Relaxed structures: P63/mmc Zr3Al3C5(0001) on I-4 Ni3P(100)

12 cells of Zr3Al3C5(0001) on 3 of Ni3P(100), with [11-20] along [01-1]; the film is strained by +3.3% and −4.6% in the plane and +0.5% along its normal. The learned potential PET-MAD placed the film on the substrate, for up to three pairs of terminations. DFT then relaxed up to 6 Å on each side of the interface, with the rest of the substrate held and the rest of the film rigid, and the same atoms of each slab alone.

The interface (Al36C60Ni108P36Zr36), relaxed in r2SCAN+rVV10:
276
Lattice="4.317 8.8444 0 -8.6339 8.8444 0 0 0 40.32" pbc="T T F"
Ni -0.916 4.179 7.027
Ni -5.233 13.024 7.027
Ni -0.916 13.024 7.027
P -3.107 4.075 7.332
P 1.21 4.075 7.332
P -3.107 12.92 7.332
Ni -6.389 10.876 7.366
Ni -2.072 10.876 7.366
Ni 2.245 10.876 7.366
Ni -4.411 7.16 7.648
Ni -0.094 7.16 7.648
Ni -4.411 16.005 7.648
P -5.212 9.185 7.924
P -0.895 9.185 7.924
P 3.422 9.185 7.924
Ni -2.149 5.882 8.129
Ni 2.168 5.882 8.129
Ni -2.149 14.726 8.129
Ni 0.069 2.45 8.438
Ni -4.248 11.294 8.438
Ni 0.069 11.294 8.438
Ni -7.419 9.071 8.714
Ni -3.102 9.071 8.714
Ni 1.215 9.071 8.714
Ni -4.321 5.095 9.05
Ni -0.004 5.095 9.05
Ni -4.321 13.939 9.05
Ni -2.109 3.48 9.321
Ni -6.426 12.324 9.321
Ni -2.109 12.324 9.321
P -3.321 6.961 9.551
P 0.996 6.961 9.551
P -3.321 15.806 9.551
Ni -5.527 7.666 9.721
Ni -1.21 7.666 9.721
Ni 3.107 7.666 9.721
Ni -1.154 1.199 10.192
Ni -5.471 10.043 10.192
Ni -1.154 10.043 10.192
P -7.605 10.729 10.336
P -3.288 10.729 10.336
P 1.029 10.729 10.336
Ni -2.103 5.412 10.675
Ni 2.214 5.412 10.675
Ni -2.103 14.257 10.675
Ni -0.027 3.704 10.965
Ni -4.344 12.548 10.965
Ni -0.027 12.548 10.965
Ni -7.46 8.581 11.141
Ni -3.143 8.581 11.141
Ni 1.174 8.581 11.141
Ni -4.322 6.385 11.452
Ni -0.005 6.385 11.452
Ni -4.322 15.229 11.452
P -5.315 8.438 11.848
P -0.998 8.438 11.848
P 3.319 8.438 11.848
Ni -2.138 2.91 11.903
Ni -6.455 11.755 11.903
Ni -2.138 11.755 11.903
Ni 0.021 1.487 12.415
Ni -4.296 10.331 12.415
Ni 0.021 10.331 12.415
P -3.155 4.849 12.463
P 1.162 4.849 12.463
P -3.155 13.693 12.463
Ni -6.497 6.896 12.876
Ni -2.18 6.896 12.876
Ni 2.137 6.896 12.876
Ni -0.979 4.709 13.172
Ni -5.295 13.553 13.172
Ni -0.978 13.553 13.172
Ni -6.515 9.523 13.376
Ni -2.198 9.523 13.376
Ni 2.119 9.523 13.376
Ni -4.277 7.857 13.684
Ni 0.04 7.857 13.684
Ni -4.277 16.702 13.684
P -1.162 2.522 13.936
P -5.479 11.366 13.936
P -1.162 11.366 13.936
Ni 0.979 3.231 14.076
Ni -3.338 12.076 14.076
Ni 0.979 12.076 14.076
Ni -3.365 14.477 14.608
Ni -3.296 5.612 14.675
Ni 0.985 5.617 14.657
P -5.463 6.313 14.778
P -1.148 6.342 14.802
P -5.498 15.182 14.789
Ni 0.027 0.973 15.043
Ni -4.265 9.839 15.017
Ni 0.039 9.82 15.005
Ni -6.551 8.127 15.325
Ni -2.175 8.18 15.348
Ni 2.124 8.177 15.368
Ni -5.356 13.006 15.533
Ni -1.014 4.174 15.561
Ni -0.97 13 15.565
Ni -6.495 10.757 15.842
Ni -2.158 10.799 15.864
Ni 2.181 10.774 15.852
P 1.118 4.03 16.228
Ni -4.262 7.39 16.24
P -3.214 12.94 16.195
P -3.118 4.085 16.303
Ni 0.052 7.351 16.322
Ni -4.322 16.133 16.324
P -5.319 9.176 16.813
Ni -2.208 14.809 16.809
Ni 2.192 5.94 16.878
Ni -2.075 6.026 16.927
P -0.987 9.237 16.873
P 3.335 9.196 16.919
Ni 0.097 11.242 17.083
Ni -4.322 11.355 17.138
Ni -0.001 2.437 17.229
Ni -4.304 5.395 17.685
Ni -7.464 8.947 17.673
Ni -3.163 9.117 17.687
Ni 1.21 9.061 17.714
Ni 0.019 5.104 17.867
Ni -6.484 12.406 18.03
Ni -2.143 12.412 17.952
Ni -4.313 13.867 18.052
Ni -2.055 3.686 18.207
P 0.985 6.987 18.451
Ni -5.381 7.603 18.515
P -3.222 7.078 18.573
Ni 3.3 7.572 18.599
Ni -1.011 7.838 18.574
P -3.259 15.729 18.556
Ni -5.401 10.002 18.806
Ni -1.229 10.312 18.882
Ni -1.084 1.17 19.03
P -7.418 10.677 18.985
P 1.176 10.81 19.039
P -3.311 10.923 19.049
Ni -0.094 12.523 19.112
Ni -1.861 14.277 19.382
Ni 2.193 5.553 19.46
Ni 0.028 3.44 19.701
Ni -1.8 5.812 19.669
Ni -4.986 12.104 19.866
Al -0.087 7.097 21.046
Al -3.368 7.098 21.143
Al 3.234 7.113 21.09
Al 0.288 1.195 21.204
Al -1.645 4.054 21.192
Al 1.76 4.128 21.232
Al -6.528 7.092 21.162
Al -5.082 9.966 21.173
Al -1.849 10.048 21.175
Al -3.455 13.159 21.152
Al 1.363 10.051 21.257
Al -0.482 13.011 21.266
C -1.671 6.06 21.826
C 0.131 3.168 21.912
C 1.612 6.111 21.855
C -3.419 9.027 21.95
C -5.176 12.01 21.91
C -4.878 6.124 22.042
C -6.678 9.043 21.971
C -0.196 9.023 21.957
C 3.04 9.056 21.966
C -1.986 12.01 22.113
C 1.209 11.981 22.107
C -3.778 15.005 22.056
Zr 0.068 5.14 23.445
Zr 1.507 8.074 23.438
Zr -1.377 2.196 23.503
Zr -3.173 5.139 23.495
Zr -4.965 8.081 23.491
Zr -1.733 8.1 23.453
Zr -6.75 11.022 23.474
Zr -3.523 11.052 23.468
Zr -0.307 11.054 23.51
Zr -5.305 13.996 23.471
Zr -2.085 13.999 23.538
Zr -3.883 16.913 23.471
C 1.72 4.145 24.75
C -0.075 7.077 24.737
C 0.296 1.203 24.774
C -1.5 4.15 24.776
C -6.546 7.104 24.802
C -3.304 7.093 24.779
C 3.158 7.091 24.767
C -5.118 10.038 24.773
C -1.882 10.017 24.779
C 1.373 10.025 24.784
C -3.683 12.991 24.792
C -0.425 12.993 24.809
Zr -1.636 6.105 26.146
Zr 1.595 6.103 26.144
Zr -0.199 9.047 26.149
Zr 3.034 9.047 26.149
Zr -3.073 3.155 26.171
Zr 0.162 3.16 26.154
Zr -4.871 6.107 26.175
Zr -6.678 9.053 26.163
Zr -3.435 9.051 26.158
Zr -5.24 12.005 26.155
Zr -2.002 12.001 26.172
Zr -3.801 14.951 26.169
C -1.398 2.175 27.563
C -3.197 5.123 27.563
C 0.041 5.123 27.563
C -4.995 8.071 27.563
C -1.758 8.071 27.563
C 1.48 8.071 27.563
C -6.794 11.019 27.563
C -3.557 11.019 27.563
C -0.319 11.019 27.563
C -5.355 13.967 27.563
C -2.117 13.967 27.563
C -3.916 16.915 27.563
Zr 0.262 1.174 28.821
Zr -1.537 4.122 28.821
Zr 1.701 4.123 28.821
Zr -6.574 7.071 28.821
Zr -3.336 7.071 28.821
Zr -0.098 7.071 28.821
Zr 3.14 7.071 28.821
Zr -5.135 10.019 28.821
Zr -1.897 10.019 28.821
Zr 1.341 10.019 28.821
Zr -3.696 12.967 28.821
Zr -0.458 12.967 28.821
C -3.079 3.16 30.264
C 0.158 3.16 30.264
C -4.878 6.108 30.264
C -1.64 6.108 30.264
C 1.597 6.108 30.264
C -6.677 9.056 30.264
C -3.439 9.056 30.264
C -0.201 9.056 30.264
C 3.036 9.056 30.264
C -5.238 12.004 30.264
C -2 12.004 30.264
C -3.799 14.952 30.264
Al -1.415 2.17 31.139
Al -3.213 5.118 31.139
Al 0.024 5.118 31.139
Al -5.012 8.066 31.139
Al -1.774 8.066 31.139
Al 1.464 8.066 31.139
Al -6.811 11.014 31.139
Al -3.573 11.014 31.139
Al -0.335 11.014 31.139
Al -5.372 13.963 31.139
Al -2.134 13.963 31.139
Al -3.933 16.911 31.139
C -1.436 2.155 33.108
C -3.235 5.103 33.108
C 0.003 5.103 33.108
C -5.034 8.051 33.108
C -1.796 8.051 33.108
C 1.442 8.051 33.108
C -6.832 10.999 33.108
C -3.595 10.999 33.108
C -0.357 10.999 33.108
C -5.393 13.947 33.108
C -2.156 13.947 33.108
C -3.954 16.895 33.108
Al -3.064 3.183 33.316
Al 0.174 3.183 33.316
Al -4.863 6.131 33.316
Al -1.625 6.131 33.316
Al 1.613 6.131 33.316
Al -6.662 9.08 33.316
Al -3.424 9.08 33.316
Al -0.186 9.08 33.316
Al 3.052 9.08 33.316
Al -5.223 12.028 33.316
Al -1.985 12.028 33.316
Al -3.784 14.976 33.316
